Relaxed structures from a DFT study of interstitial Li at the threading mixed (a+c) dislocation in GaN (P63mc)

They can include metastable forms and reference structures, such as a clean host or a free molecule. Learned potentials proposed many of the starting structures, and made any amorphous part.

The defect in the dipole's cell (Ga336LiN336, charge +1), relaxed in r2SCAN:
673
Lattice="19.2073 -19.3712 2.4399 18.9034 19.3712 -3.2153 0 0 10.3674" pbc="T T T"
N 13.752 12.048 -2.029
N 21.731 9.212 -1.764
N 16.997 11.98 -1.808
N 23.363 11.993 -1.78
N 20.205 11.978 -1.727
N 15.548 14.824 -1.716
N 18.785 14.76 -1.611
N 21.962 14.76 -1.611
Ga 28.043 7.458 -1.516
Ga 13.704 10.136 -1.483
Ga 26.462 10.167 -1.372
N 20.66 17.538 -1.402
N 17.483 17.568 -1.397
Ga 15.311 7.276 -1.35
Ga 24.92 7.426 -1.206
Ga 16.925 10.101 -1.23
Ga 23.319 10.158 -1.171
Ga 15.394 12.927 -1.228
Ga 24.961 12.919 -1.175
Ga 26.617 4.72 -1.142
Ga 18.562 7.341 -1.123
Ga 21.768 7.386 -1.081
Ga 20.141 10.126 -1.124
Ga 18.62 12.891 -1.081
Ga 21.809 12.906 -1.065
Ga 23.505 4.652 -0.951
Ga 20.334 4.61 -0.917
Ga 17.222 15.696 -0.945
Ga 20.412 15.674 -0.903
Ga 28.586 2.082 -0.805
Ga 22.284 1.87 -0.658
Ga 25.437 1.926 -0.728
Ga 19.117 18.453 -0.68
Ga 35.362 0.967 -0.604
Ga 32.235 1.22 -0.578
Ga 19.128 1.824 -0.637
Ga 27.308 -0.788 -0.422
N 32.56 4.756 -0.389
N 7.092 4.654 -0.267
Ga 12.85 0.544 -0.126
Ga 34.173 3.768 -0.111
N 10.366 4.588 -0.094
Ga 9.891 0.85 0.04
N 8.874 7.416 -0.044
Ga 29.368 -3.502 0.112
Ga 3.59 0.926 0.068
Ga 6.748 0.921 0.052
N 10.545 10.241 0.146
N 31.429 -4.412 0.329
Ga 16.776 -3.799 0.301
Ga 5.457 3.705 0.275
Ga 8.665 3.674 0.345
N 29.558 4.801 0.258
N 12.13 7.332 0.255
N 13.736 4.407 0.428
N 27.986 7.474 0.422
Ga 7.219 6.482 0.465
N 13.755 10.151 0.486
Ga 11.935 3.58 0.574
N 15.344 7.27 0.621
N 26.417 10.187 0.571
N 12.203 -4.772 0.72
Ga 31.185 4.068 0.716
Ga 10.434 6.422 0.664
N 24.899 7.421 0.739
N 16.945 10.107 0.734
N 15.429 12.947 0.739
Ga 15.395 -6.589 0.821
N 26.594 4.696 0.799
N 18.578 7.323 0.838
N 20.137 10.13 0.831
N 23.294 10.168 0.779
N 24.914 12.951 0.772
N 10.651 -7.438 0.878
Ga 31.309 -6.308 0.887
N 17.127 4.5 0.931
Ga 29.611 6.613 0.872
N 21.767 7.376 0.872
Ga 12.092 9.205 0.918
N 18.614 12.911 0.877
N 21.78 12.929 0.887
N 33.497 -1.687 1.048
N 20.358 4.58 1.042
N 23.513 4.632 0.998
Ga 13.682 6.287 1.048
N 17.231 15.729 1.01
N 20.381 15.709 1.05
N 28.639 2.016 1.135
Ga 28.028 9.279 1.054
N 7.566 -7.386 1.237
Ga 13.844 -4.059 1.178
N 25.46 1.901 1.227
Ga 15.312 9.145 1.237
Ga 13.775 11.986 1.181
Ga 12.282 -6.582 1.328
N 9.237 -4.664 1.268
Ga 33.163 -3.567 1.343
N 32.243 1.315 1.344
N 16 1.645 1.346
N 19.152 1.783 1.321
N 22.309 1.841 1.298
Ga 26.508 6.539 1.303
Ga 24.894 9.251 1.342
N 19.08 18.495 1.272
N 30.28 -0.524 1.369
N 35.365 1.016 1.355
Ga 28.189 3.843 1.391
Ga 16.968 6.388 1.421
Ga 18.541 9.184 1.432
Ga 16.995 11.955 1.41
Ga 10.701 -9.237 1.493
N 6.184 -4.605 1.506
N 27.274 -0.782 1.512
Ga 23.376 6.485 1.514
Ga 21.738 9.222 1.467
Ga 20.2 11.967 1.5
Ga 23.368 11.991 1.454
Ga 15.611 14.776 1.488
N 11.205 -1.981 1.562
N 21.042 -0.959 1.629
N 24.184 -0.908 1.575
Ga 15.587 3.517 1.581
Ga 20.201 6.446 1.554
Ga 18.787 14.737 1.61
Ga 21.952 14.746 1.619
N 8.072 -1.844 1.691
N 14.753 -1.361 1.695
N 17.878 -1.053 1.705
Ga 18.803 3.651 1.738
Ga 25.122 3.753 1.659
Ga 9.177 -6.501 1.78
Ga 10.839 -3.819 1.849
N 4.919 -1.827 1.776
Ga 35.162 -0.868 1.784
N 12.829 0.577 1.803
Ga 21.988 3.702 1.753
N 34.146 3.849 1.821
Ga 17.481 17.538 1.827
Ga 20.643 17.517 1.825
N 22.963 -3.705 1.892
N 26.109 -3.655 1.87
Ga 32.096 -0.619 1.881
Ga 27.108 1.081 1.939
N 19.836 -3.748 1.991
N 29.226 -3.444 1.975
N 3.612 0.948 2.023
N 6.771 0.948 2.006
N 9.904 0.892 1.991
Ga 23.938 0.964 2.005
Ga 30.344 1.438 1.996
N 23.079 -14.721 2.132
N 24.801 -6.463 2.134
Ga 7.786 -3.702 2.142
Ga 17.653 0.834 2.091
Ga 20.782 0.915 2.053
Ga 33.854 1.997 2.148
N 19.905 -14.726 2.198
N 23.266 -9.23 2.248
N 21.607 -6.493 2.162
N 16.752 -3.882 2.236
Ga 28.922 -1.601 2.191
Ga 14.649 0.582 2.245
N 5.482 3.729 2.233
N 21.632 -11.985 2.268
N 24.834 -11.964 2.257
N 20.088 -9.255 2.346
N 26.49 -9.193 2.319
N 28.056 -6.402 2.285
Ga 4.664 -3.686 2.272
Ga 22.665 -1.835 2.335
Ga 25.811 -1.775 2.287
N 8.696 3.71 2.308
N 16.782 -14.671 2.386
N 18.473 -11.979 2.427
N 18.463 -6.544 2.353
Ga 19.522 -1.883 2.413
Ga 12.876 -1.394 2.402
Ga 9.716 -0.995 2.39
N 7.244 6.503 2.426
Ga 19.633 -18.449 2.548
Ga 16.374 -2.036 2.52
Ga 3.376 -0.917 2.51
Ga 6.541 -0.922 2.464
N 11.968 3.608 2.532
N 31.072 3.763 2.533
N 16.934 -9.266 2.607
Ga 24.579 -4.586 2.592
Ga 27.782 -4.484 2.61
N 10.471 6.443 2.63
Ga 21.488 -15.681 2.735
N 15.334 -11.949 2.743
Ga 21.442 -4.627 2.653
Ga 11.568 1.708 2.722
Ga 8.396 1.828 2.737
Ga 5.229 1.859 2.725
Ga 18.346 -15.681 2.847
Ga 23.222 -7.376 2.818
N 15.337 -6.563 2.759
Ga 18.363 -4.689 2.836
Ga 2.063 1.85 2.75
N 29.55 6.55 2.807
Ga 20.066 -12.923 2.941
Ga 23.229 -12.904 2.857
Ga 21.693 -10.157 2.929
Ga 24.874 -10.121 2.908
Ga 20.076 -7.417 2.931
Ga 26.435 -7.318 2.877
N 31.421 -6.293 2.867
Ga 32.684 4.688 2.855
N 12.129 9.207 2.89
N 13.79 -9.244 3.001
N 13.724 -3.775 2.995
Ga 7.111 4.626 2.954
N 13.74 6.3 3.026
N 27.979 9.248 2.994
Ga 18.55 -10.171 3.108
Ga 28.092 -10.092 3.055
Ga 10.367 4.541 3.118
N 13.794 12.008 3.149
Ga 16.941 -12.895 3.174
N 12.209 -11.899 3.188
Ga 16.962 -7.447 3.221
Ga 29.692 -7.238 3.201
N 26.456 6.492 3.246
Ga 8.859 7.396 3.171
N 15.343 9.146 3.207
N 12.219 -6.526 3.267
Ga 15.309 -4.725 3.317
N 33.268 -3.543 3.302
N 28.102 3.744 3.331
N 24.868 9.232 3.287
Ga 10.501 10.22 3.349
Ga 15.414 -10.151 3.437
N 10.645 -9.207 3.433
N 16.994 6.371 3.386
N 18.556 9.18 3.392
N 21.733 9.211 3.419
N 17.02 11.963 3.375
N 23.367 11.992 3.403
N 15.536 3.523 3.523
Ga 29.692 4.759 3.482
N 20.193 6.422 3.51
N 23.346 6.454 3.463
Ga 12.085 7.3 3.463
N 20.215 11.972 3.456
N 15.674 14.792 3.454
Ga 13.831 -12.813 3.581
N 25.063 3.704 3.604
N 18.825 14.752 3.569
N 21.976 14.758 3.571
Ga 13.841 -7.447 3.661
N 9.117 -6.46 3.722
N 35.145 -0.825 3.736
N 18.766 3.621 3.696
N 21.943 3.662 3.707
Ga 13.761 4.416 3.659
Ga 28.045 7.458 3.664
Ga 13.719 10.119 3.696
Ga 31.776 -4.61 3.783
N 10.742 -3.734 3.783
N 32.102 -0.617 3.807
Ga 15.314 7.268 3.834
Ga 26.463 10.168 3.811
N 20.672 17.537 3.781
N 17.51 17.563 3.786
Ga 12.273 -10.108 3.861
N 27.054 1.046 3.902
N 30.286 1.304 3.939
Ga 15.423 12.907 3.949
Ga 12.354 -4.725 3.966
N 17.606 0.792 4.041
N 20.732 0.867 4.007
N 23.882 0.917 3.962
Ga 26.62 4.722 4.037
Ga 24.921 7.427 3.977
Ga 16.933 10.09 3.954
Ga 23.32 10.157 4.013
Ga 24.963 12.919 4.008
Ga 10.718 -7.415 4.123
N 7.719 -3.652 4.086
N 28.815 -1.616 4.133
N 33.832 2.066 4.1
Ga 17.085 4.547 4.145
Ga 18.565 7.337 4.061
Ga 21.768 7.386 4.103
Ga 20.145 10.123 4.059
Ga 18.633 12.885 4.101
Ga 21.814 12.905 4.118
N 4.613 -3.645 4.222
N 14.611 0.553 4.177
Ga 23.502 4.658 4.232
Ga 17.28 15.687 4.241
N 22.607 -1.886 4.289
N 25.751 -1.821 4.25
Ga 33.512 -1.727 4.287
N 12.822 -1.32 4.337
N 9.656 -0.941 4.349
Ga 20.333 4.611 4.267
Ga 20.432 15.673 4.281
N 19.468 -1.939 4.367
N 6.483 -0.874 4.418
Ga 28.61 2.086 4.372
N 19.647 -18.422 4.503
Ga 7.593 -7.384 4.479
Ga 9.269 -4.688 4.513
N 24.51 -4.639 4.55
N 16.37 -2.116 4.469
N 3.326 -0.875 4.463
Ga 19.124 1.826 4.547
Ga 22.276 1.875 4.527
Ga 25.422 1.951 4.458
Ga 19.131 18.453 4.503
N 21.376 -4.675 4.602
N 27.659 -4.587 4.562
Ga 30.317 -0.588 4.635
Ga 35.352 0.966 4.576
Ga 32.18 1.23 4.561
Ga 15.977 1.718 4.569
N 21.504 -15.659 4.688
Ga 6.181 -4.619 4.743
N 11.504 1.795 4.68
N 2.013 1.89 4.703
N 5.184 1.9 4.68
N 8.356 1.878 4.693
N 18.348 -15.651 4.795
N 23.238 -12.888 4.811
N 23.196 -7.399 4.772
N 26.437 -7.342 4.843
N 18.278 -4.75 4.779
Ga 11.153 -2.069 4.796
Ga 24.145 -0.869 4.805
Ga 27.226 -0.704 4.758
N 32.606 4.808 4.788
N 20.058 -12.908 4.89
N 21.678 -10.158 4.879
N 24.882 -10.119 4.866
N 20.027 -7.441 4.878
Ga 8.043 -1.877 4.918
Ga 14.724 -1.281 4.934
Ga 17.856 -0.992 4.929
Ga 21.013 -0.919 4.858
N 7.092 4.653 4.916
N 28.125 -10.088 5.022
Ga 4.896 -1.848 5.005
N 16.911 -12.874 5.115
N 18.513 -10.172 5.053
Ga 22.918 -3.673 5.126
Ga 26.013 -3.622 5.116
Ga 28.839 -3.261 5.121
Ga 12.849 0.544 5.058
Ga 34.177 3.768 5.066
N 10.365 4.586 5.09
N 8.873 7.412 5.139
N 16.891 -7.479 5.162
N 29.754 -7.232 5.178
Ga 19.815 -3.709 5.226
Ga 9.89 0.849 5.224
Ga 6.748 0.92 5.236
Ga 18.108 -17.513 5.261
N 15.186 -4.818 5.253
Ga 3.589 0.926 5.252
N 10.541 10.228 5.324
Ga 19.961 -14.76 5.432
Ga 23.116 -14.748 5.361
N 15.359 -10.166 5.377
Ga 21.601 -6.467 5.393
Ga 24.771 -6.438 5.358
N 29.54 4.83 5.425
N 12.13 7.326 5.438
N 13.769 -12.845 5.519
Ga 21.662 -11.994 5.502
Ga 24.843 -11.973 5.482
Ga 23.268 -9.221 5.479
Ga 26.471 -9.186 5.541
Ga 28.005 -6.363 5.513
Ga 16.771 -3.798 5.485
Ga 5.457 3.704 5.458
Ga 8.664 3.673 5.529
Ga 16.864 -14.717 5.628
Ga 20.114 -9.246 5.583
N 13.765 -7.483 5.6
Ga 18.483 -6.514 5.593
N 31.735 -4.481 5.647
N 13.735 4.405 5.611
Ga 7.218 6.48 5.649
N 27.979 7.484 5.605
Ga 18.529 -11.994 5.666
N 13.76 10.13 5.67
N 12.209 -10.138 5.799
Ga 16.985 -9.271 5.848
Ga 11.935 3.578 5.758
Ga 31.2 4.188 5.832
Ga 10.434 6.419 5.848
N 15.347 7.263 5.806
N 26.414 10.191 5.754
N 12.203 -4.771 5.903
N 24.898 7.421 5.923
N 16.945 10.103 5.919
N 15.424 12.941 5.923
Ga 15.408 -11.975 5.981
Ga 15.395 -6.588 6.004
N 26.594 4.697 5.98
N 18.579 7.322 6.023
N 20.137 10.13 6.015
N 23.294 10.168 5.963
N 24.913 12.952 5.956
N 10.651 -7.436 6.062
Ga 31.383 -6.333 6.078
N 17.129 4.498 6.115
Ga 29.604 6.635 6.053
N 21.768 7.375 6.056
Ga 12.09 9.197 6.101
N 18.614 12.91 6.06
N 21.779 12.93 6.071
Ga 13.849 -9.27 6.245
N 33.547 -1.69 6.246
N 20.36 4.58 6.226
N 23.517 4.63 6.183
Ga 13.683 6.284 6.232
Ga 28.025 9.287 6.238
N 17.234 15.725 6.201
N 20.382 15.709 6.235
N 28.711 2.018 6.333
Ga 12.281 -11.93 6.431
N 7.567 -7.385 6.42
Ga 13.842 -4.058 6.362
N 25.485 1.9 6.416
Ga 15.316 9.136 6.423
Ga 13.783 11.953 6.37
Ga 12.282 -6.581 6.511
N 9.239 -4.664 6.452
Ga 33.353 -3.607 6.518
N 30.444 -1.036 6.456
N 35.371 1.011 6.535
N 32.209 1.305 6.519
N 16.001 1.644 6.53
N 19.155 1.782 6.505
N 22.317 1.84 6.483
Ga 26.507 6.541 6.487
Ga 24.893 9.252 6.525
N 19.081 18.495 6.457
Li 30.859 -3.023 6.58
Ga 28.19 3.85 6.562
Ga 16.969 6.385 6.606
Ga 18.542 9.183 6.617
Ga 16.995 11.953 6.594
Ga 23.368 11.991 6.638
Ga 10.701 -9.236 6.675
N 6.189 -4.605 6.689
N 11.206 -1.98 6.746
N 27.299 -0.776 6.705
Ga 20.202 6.445 6.738
Ga 23.377 6.484 6.699
Ga 21.739 9.221 6.651
Ga 20.2 11.967 6.684
Ga 15.624 14.769 6.693
N 21.044 -0.959 6.814
N 24.189 -0.907 6.758
Ga 15.589 3.516 6.765
Ga 25.126 3.751 6.846
Ga 18.791 14.735 6.799
Ga 21.953 14.746 6.804
N 8.075 -1.843 6.874
N 14.753 -1.361 6.879
N 17.879 -1.053 6.889
Ga 18.805 3.65 6.923
Ga 21.991 3.702 6.938
Ga 9.178 -6.5 6.963
Ga 10.84 -3.818 7.032
N 29.092 -3.462 6.959
N 4.924 -1.827 6.96
Ga 35.189 -0.874 6.966
N 12.83 0.577 6.987
N 34.138 3.835 7.002
Ga 17.482 17.538 7.014
Ga 20.644 17.517 7.01
N 22.958 -3.704 7.078
N 26.096 -3.658 7.07
Ga 32.114 -0.583 7.081
Ga 27.153 1.089 7.135
N 18.056 -17.464 7.215
N 19.834 -3.747 7.175
N 3.614 0.949 7.206
N 6.772 0.949 7.19
N 9.905 0.892 7.175
Ga 20.788 0.915 7.238
Ga 23.952 0.965 7.19
N 23.079 -14.722 7.316
N 21.606 -6.492 7.345
N 24.795 -6.463 7.316
Ga 7.789 -3.702 7.325
Ga 17.655 0.833 7.276
Ga 30.484 1.862 7.295
Ga 33.862 1.979 7.318
N 19.907 -14.726 7.382
N 24.833 -11.966 7.44
N 23.265 -9.231 7.432
N 16.751 -3.881 7.42
Ga 28.922 -1.616 7.428
Ga 14.65 0.581 7.429
N 5.482 3.729 7.416
N 21.632 -11.985 7.452
N 20.089 -9.255 7.53
N 26.487 -9.198 7.502
N 18.464 -6.542 7.536
N 28.047 -6.411 7.477
Ga 4.671 -3.686 7.456
Ga 22.67 -1.833 7.522
Ga 25.819 -1.77 7.476
N 8.696 3.711 7.491
N 16.787 -14.67 7.572
N 18.477 -11.977 7.611
Ga 19.524 -1.882 7.598
Ga 12.877 -1.394 7.586
Ga 9.717 -0.994 7.574
Ga 6.544 -0.921 7.648
N 31.048 3.774 7.649
N 7.243 6.502 7.609
Ga 19.63 -18.449 7.73
Ga 16.375 -2.035 7.704
Ga 3.382 -0.916 7.694
N 11.968 3.609 7.716
N 16.94 -9.259 7.79
Ga 21.44 -4.627 7.839
Ga 24.576 -4.586 7.792
Ga 27.794 -4.501 7.838
N 10.471 6.443 7.814
Ga 21.488 -15.682 7.918
N 15.35 -11.931 7.924
N 15.338 -6.561 7.943
Ga 11.569 1.709 7.906
Ga 8.396 1.828 7.921
Ga 2.065 1.851 7.934
Ga 5.23 1.86 7.909
Ga 18.348 -15.681 8.03
Ga 23.229 -12.905 8.041
Ga 23.219 -7.376 8.002
N 31.427 -6.365 8.044
Ga 18.363 -4.688 8.021
Ga 32.69 4.663 8.049
N 29.55 6.544 7.991
Ga 20.067 -12.923 8.125
Ga 21.693 -10.158 8.113
Ga 24.872 -10.124 8.092
Ga 20.076 -7.417 8.115
Ga 26.425 -7.326 8.059
Ga 7.111 4.626 8.138
N 12.126 9.207 8.074
Ga 28.089 -10.099 8.237
N 13.793 -9.24 8.185
N 13.723 -3.774 8.179
N 13.74 6.302 8.21
N 27.979 9.246 8.178
Ga 18.551 -10.17 8.292
Ga 10.367 4.541 8.302
Ga 16.945 -12.894 8.357
N 12.214 -11.891 8.374
Ga 16.964 -7.443 8.405
Ga 29.684 -7.263 8.382
N 26.456 6.489 8.43
Ga 8.858 7.394 8.356
N 15.332 9.16 8.393
N 12.219 -6.524 8.45
Ga 15.309 -4.723 8.501
N 33.285 -3.558 8.482
N 28.101 3.742 8.507
N 24.866 9.232 8.471
Ga 10.497 10.21 8.537
Ga 15.421 -10.139 8.621
N 10.644 -9.203 8.617
N 16.991 6.375 8.57
N 23.346 6.451 8.648
Ga 12.086 7.301 8.647
N 18.55 9.186 8.577
N 15.537 3.524 8.707
Ga 29.676 4.771 8.695
N 20.192 6.424 8.694
Ga 13.852 -12.776 8.769
Ga 13.842 -7.444 8.845
N 25.068 3.691 8.791
Ga 13.762 4.417 8.843
N 9.116 -6.458 8.906
Ga 31.854 -4.712 8.911
N 35.146 -0.827 8.921
N 18.767 3.621 8.88
N 21.945 3.659 8.891
Ga 12.273 -10.099 9.043
N 10.742 -3.733 8.967
N 32.106 -0.598 9.015
N 23.891 0.907 9.145
N 27.077 0.998 9.087
N 30.312 1.365 9.135
Ga 12.354 -4.724 9.15
N 17.609 0.791 9.225
N 20.737 0.864 9.191
Ga 10.718 -7.412 9.307
N 7.719 -3.651 9.27
N 33.851 2.068 9.267
Ga 17.085 4.55 9.329
N 4.613 -3.644 9.406
N 25.792 -1.833 9.429
N 28.949 -1.741 9.378
N 14.613 0.553 9.361
N 22.63 -1.887 9.475
Ga 33.513 -1.731 9.462
N 12.823 -1.319 9.521
N 9.656 -0.94 9.533
N 19.477 -1.939 9.552
N 3.327 -0.874 9.647
N 6.483 -0.873 9.602
N 19.65 -18.421 9.686
Ga 7.592 -7.381 9.663
Ga 9.268 -4.687 9.697
N 24.582 -4.625 9.746
N 16.374 -2.116 9.653
N 21.402 -4.67 9.789
N 27.86 -4.551 9.808
Ga 30.312 -0.526 9.809
Ga 15.98 1.717 9.753
N 21.503 -15.658 9.872
Ga 6.181 -4.619 9.927
N 11.505 1.796 9.864
N 2.015 1.891 9.886
N 5.185 1.901 9.863
N 8.357 1.879 9.877
N 18.347 -15.652 9.98
N 23.238 -12.887 9.995
N 23.202 -7.392 9.956
N 26.439 -7.339 10.023
N 18.288 -4.749 9.964
Ga 11.153 -2.068 9.98
Ga 21.026 -0.922 10.042
Ga 24.179 -0.88 9.99
N 20.056 -12.908 10.075
N 21.678 -10.156 10.064
N 24.882 -10.117 10.05
N 20.03 -7.439 10.062
Ga 8.043 -1.876 10.102
Ga 14.726 -1.281 10.117
Ga 17.863 -0.993 10.113
N 18.512 -10.174 10.237
N 28.122 -10.093 10.205
Ga 4.896 -1.847 10.189
N 16.906 -12.879 10.299
N 16.891 -7.482 10.347
Ga 22.96 -3.674 10.307
Ga 26.145 -3.622 10.288
Ga 18.112 -17.513 10.445
N 29.741 -7.263 10.356
N 15.19 -4.818 10.437
Ga 19.829 -3.71 10.409
Ga 23.115 -14.747 10.545
Ga 24.781 -6.431 10.543
Ga 19.96 -14.759 10.617
N 15.354 -10.175 10.562
Ga 21.605 -6.465 10.577
N 13.758 -12.87 10.709
Ga 21.661 -11.993 10.685
Ga 24.842 -11.972 10.666
Ga 23.269 -9.217 10.662
Ga 26.472 -9.184 10.725
Ga 28.014 -6.373 10.687
Ga 16.859 -14.723 10.81
Ga 18.525 -11.996 10.85
Ga 20.113 -9.245 10.767
N 13.765 -7.485 10.784
Ga 18.484 -6.515 10.778
N 12.209 -10.142 10.982
Ga 16.982 -9.275 11.033
Ga 15.402 -11.985 11.171
Ga 13.848 -9.272 11.43
Ga 12.279 -11.931 11.618
N 18.062 -17.465 12.398
